Relaxed point defects in Sc2Ge2O7 (Fd-3m)

Each is one defect in a periodic cell, named by the atoms that it adds and removes. Nearby atoms may have rearranged, and its site needn't be the most stable one. Unless it was free, the lattice is the bulk crystal's, which may come from another functional.

Ta in place of one Sc atom (Ge16O56Sc15Ta, charge -1, atomic moments summing to 0.8 μB), loosely relaxed in HSE06:
88
Lattice="0 9.6072 0 -9.6072 0 0 0 0 9.6072" pbc="T T T"
Ge -4.809 -0.001 0.002
Ge -2.414 2.415 -0.001
Sc -2.37 7.256 0.018
O -1.218 3.616 0.788
O -6.001 8.396 0.794
O -5.581 1.194 1.206
O -1.609 1.213 1.204
O -3.606 3.2 1.204
O -8.415 4.022 1.197
O -6.42 6.006 1.202
O -3.608 6.006 1.2
O -0.789 6.014 1.187
O -8.405 8.019 1.196
O -3.605 8.819 1.201
O -8.322 1.255 1.301
O -5.999 3.608 1.607
O -1.197 8.418 1.57
Sc -0.058 2.371 2.329
Ge -2.409 0 2.406
Ge -4.815 2.4 2.407
Ge -7.209 4.792 2.401
Sc -2.409 4.799 2.398
Sc -4.802 7.197 2.401
Ge 0.001 7.205 2.398
Sc -7.224 9.568 2.37
O -3.597 1.207 3.191
O -8.403 6.01 3.184
O -1.199 0.791 3.595
O -5.989 1.607 3.62
O -7.994 3.619 3.62
O -4.007 3.605 3.598
O -1.212 3.617 3.61
O -6.002 5.598 3.598
O -1.209 6.418 3.58
O -8.811 8.407 3.591
O -5.99 8.394 3.612
O -3.192 8.398 3.59
O -8.4 1.191 4.04
O -3.603 6.004 4.009
Ge -7.207 2.397 4.796
Sc -2.396 2.396 4.807
Sc -9.597 4.793 4.787
Ge -4.803 4.803 4.802
Sc -7.196 7.199 4.802
Ge -2.395 7.207 4.807
Ge -9.606 9.604 4.801
Sc -4.792 9.6 4.812
O -6.004 3.604 5.595
O -1.184 8.393 5.559
O -6.422 1.209 6.022
O -3.618 1.209 5.995
O -0.79 1.196 6.01
O -8.398 3.19 6.015
O -3.604 4.008 6.005
O -8.388 5.985 5.983
O -5.596 6.004 6.005
O -1.607 5.984 5.98
O -3.617 7.992 5.985
O -8.401 8.813 6.005
O -1.209 3.592 6.413
O -6.007 8.404 6.418
Sc -4.798 2.405 7.206
Ge 0 2.407 7.2
Sc -7.196 4.8 7.199
Ge -2.397 4.814 7.198
Sc -9.56 7.218 7.223
Ge -4.791 7.21 7.203
Ge -7.205 9.605 7.206
Sc -2.378 0.052 7.29
O -8.42 1.192 8.035
O -3.609 5.997 7.995
O -1.241 8.302 8.286
O -6.013 0.792 8.413
O -1.21 1.605 8.406
O -8.814 3.598 8.407
O -6.005 3.609 8.405
O -3.2 3.607 8.402
O -1.189 5.575 8.394
O -6.002 6.418 8.402
O -8.016 8.399 8.4
O -4.019 8.418 8.407
O -3.622 1.223 8.82
O -8.392 5.996 8.809
Ta -0.035 0.021 9.604
Sc -7.24 2.371 9.591
Ge -9.606 4.807 9.601
Sc -4.799 4.808 9.601
Ge -7.203 7.204 9.603

Ta in place of one Sc atom (Ge16O56Sc15Ta, charge -2), loosely relaxed in HSE06:
88
Lattice="0 9.6072 0 -9.6072 0 0 0 0 9.6072" pbc="T T T"
Ge -4.824 0.013 0.005
Ge -2.415 2.412 0.012
Ge -9.595 4.783 0.004
Ge -7.197 7.193 0.01
Sc -2.257 7.354 0.082
O -1.178 3.57 0.805
O -6.038 8.429 0.805
O -8.418 1.19 1.19
O -5.604 1.215 1.209
O -1.611 1.184 1.183
O -3.585 3.204 1.224
O -8.392 4.004 1.208
O -6.405 6.022 1.223
O -3.602 6.006 1.216
O -0.766 5.975 1.222
O -8.425 7.996 1.18
O -3.636 8.842 1.228
O -5.978 3.629 1.628
O -1.203 8.406 1.636
Sc -0.05 2.347 2.349
Ge -2.417 0.015 2.411
Ge -4.811 2.412 2.41
Ge -7.196 4.796 2.409
Sc -2.399 4.832 2.412
Ge -9.593 7.19 2.408
Sc -4.775 7.212 2.411
Sc -7.262 9.557 2.351
O -3.592 1.22 3.202
O -8.389 6.014 3.2
O -1.182 0.816 3.568
O -5.982 1.626 3.626
O -7.982 3.624 3.625
O -4.003 3.611 3.616
O -1.197 3.607 3.606
O -5.998 5.605 3.617
O -1.204 6.409 3.586
O -8.791 8.425 3.565
O -5.999 8.411 3.607
O -3.196 8.405 3.59
O -8.398 1.207 4.007
O -3.598 6.01 4.003
Ge -9.602 0.003 4.785
Ge -7.2 2.407 4.796
Sc -2.404 2.417 4.822
Ge -4.797 4.811 4.812
Sc -0.013 4.819 4.825
Sc -7.185 7.2 4.819
Ge -2.388 7.217 4.817
Sc -4.786 9.594 4.829
O -1.182 8.415 5.495
O -5.998 3.61 5.609
O -6.412 1.215 6.017
O -3.619 1.226 5.995
O -0.779 1.221 5.976
O -8.392 3.195 6.016
O -3.598 4.007 6.015
O -8.38 5.986 5.991
O -5.599 6.011 6.014
O -1.625 5.957 5.951
O -3.646 7.981 5.954
O -8.38 8.826 5.973
O -1.202 3.591 6.416
O -6.011 8.407 6.417
Ge -7.207 0.007 7.194
Ge -9.6 2.399 7.194
Sc -4.787 2.421 7.208
Sc -7.187 4.817 7.207
Ge -2.383 4.828 7.216
Ge -4.776 7.224 7.217
Sc -2.317 0.091 7.327
Sc -9.513 7.287 7.315
O -8.436 1.171 7.996
O -3.637 5.969 7.974
O -1.472 8.126 8.077
O -6.047 0.81 8.426
O -1.217 1.614 8.399
O -8.795 3.56 8.425
O -5.999 3.608 8.415
O -3.185 3.612 8.414
O -1.158 5.524 8.403
O -5.994 6.424 8.414
O -7.996 8.389 8.397
O -4.077 8.446 8.408
O -3.649 1.25 8.833
O -8.357 5.958 8.829
Ta -0.158 9.456 9.483
Sc -7.255 2.352 9.569
Sc -4.766 4.843 9.584
